Relaxed structures: Pnma GeSe(100) on P-3m1 SrMg2As2(0001)

2 cells of GeSe(100) on 2 of SrMg2As2(0001), with [001] along [11-20]; the film is strained by +0.7% and −3.7% in the plane and +1.0% along its normal. The learned potential PET-MAD placed the film on the substrate, for up to three pairs of terminations. DFT then relaxed up to 6 Å on each side of the interface, with the rest of the substrate held and the rest of the film rigid, and the same atoms of each slab alone.

The interface (12 As, 20 Ge, 12 Mg, 20 Se and 6 Sr atoms), relaxed in r2SCAN+rVV10:
70
Lattice="4.402 0 0 0 7.6245 0 0 0 60.48" pbc="T T F"
Mg 2.197 1.274 6.519
Mg 4.398 5.087 6.519
As 4.399 2.544 7.105
As 2.198 6.356 7.105
Sr 0.001 0.004 9.116
Sr 2.202 3.816 9.116
As 2.201 1.271 11.035
As 0 5.083 11.035
Mg 0 2.542 11.841
Mg 2.201 6.354 11.841
Mg 2.201 1.271 13.74
Mg 0 5.083 13.74
As 0 2.542 14.546
As 2.201 6.354 14.546
Sr 0 0 16.485
Sr 2.201 3.812 16.485
As 2.201 1.271 18.423
As 0 5.083 18.423
Mg 0 2.542 19.23
Mg 2.201 6.354 19.23
Mg 2.201 1.271 21.129
Mg 0 5.083 21.129
As 0.001 2.549 21.937
As 2.2 6.344 21.938
Sr 4.4 7.619 23.837
Sr 2.203 3.81 23.885
As 2.15 1.272 25.683
As 0.075 5.059 26.006
Mg 4.316 2.426 26.55
Mg 2.291 6.451 26.565
Ge 0.332 5.027 28.924
Ge 0.556 1.243 29.041
Se 2.198 3.201 29.199
Se 2.149 6.93 29.214
Se 4.366 1.252 31.489
Se 4.371 5.058 31.684
Ge 2.651 3.195 31.761
Ge 2.716 6.917 31.852
Ge 1.583 1.277 34.597
Ge 1.583 5.089 34.597
Se 4.291 3.176 34.848
Se 4.291 6.988 34.848
Se 2.089 1.265 37.111
Se 2.089 5.077 37.111
Ge 3.782 3.178 37.363
Ge 3.782 6.99 37.363
Ge 0.358 1.257 40.105
Ge 0.358 5.069 40.105
Se 2.051 3.171 40.353
Se 2.051 6.984 40.353
Se 4.252 1.264 42.616
Se 4.252 5.076 42.616
Ge 2.559 3.162 42.866
Ge 2.559 6.974 42.866
Ge 1.583 1.277 45.609
Ge 1.583 5.089 45.609
Se 4.291 3.176 45.86
Se 4.291 6.988 45.86
Se 2.089 1.265 48.123
Se 2.089 5.077 48.123
Ge 3.782 3.178 48.375
Ge 3.782 6.99 48.375
Ge 0.386 1.267 51.267
Ge 0.386 5.079 51.267
Se 2.101 3.171 51.444
Se 2.101 6.984 51.444
Se 4.293 1.263 53.758
Se 4.293 5.075 53.758
Ge 2.576 3.168 53.931
Ge 2.576 6.981 53.931

The strained slab of Pnma GeSe(100) alone (20 Ge and 20 Se atoms), relaxed in r2SCAN+rVV10:
40
Lattice="4.402 0 0 0 7.6245 0 0 0 38.4" pbc="T T F"
Ge 0.318 1.268 6.794
Ge 0.316 5.08 6.796
Se 2.034 3.176 6.963
Se 2.034 6.985 6.963
Se 4.239 1.269 9.271
Se 4.239 5.082 9.272
Ge 2.519 3.176 9.458
Ge 2.519 6.987 9.458
Ge 1.536 1.291 12.311
Ge 1.536 5.103 12.311
Se 4.244 3.189 12.562
Se 4.244 7.002 12.562
Se 2.042 1.279 14.825
Se 2.042 5.091 14.825
Ge 3.736 3.191 15.077
Ge 3.736 7.004 15.077
Ge 0.311 1.271 17.818
Ge 0.311 5.083 17.818
Se 2.004 3.185 18.067
Se 2.004 6.997 18.067
Se 4.205 1.278 20.33
Se 4.205 5.09 20.33
Ge 2.512 3.176 20.579
Ge 2.512 6.988 20.579
Ge 1.536 1.291 23.323
Ge 1.536 5.103 23.323
Se 4.244 3.189 23.573
Se 4.244 7.002 23.573
Se 2.042 1.279 25.837
Se 2.042 5.091 25.837
Ge 3.736 3.191 26.089
Ge 3.736 7.004 26.089
Ge 0.339 1.281 28.981
Ge 0.339 5.093 28.981
Se 2.054 3.185 29.158
Se 2.054 6.997 29.158
Se 4.246 1.276 31.472
Se 4.246 5.089 31.472
Ge 2.529 3.182 31.645
Ge 2.529 6.995 31.645
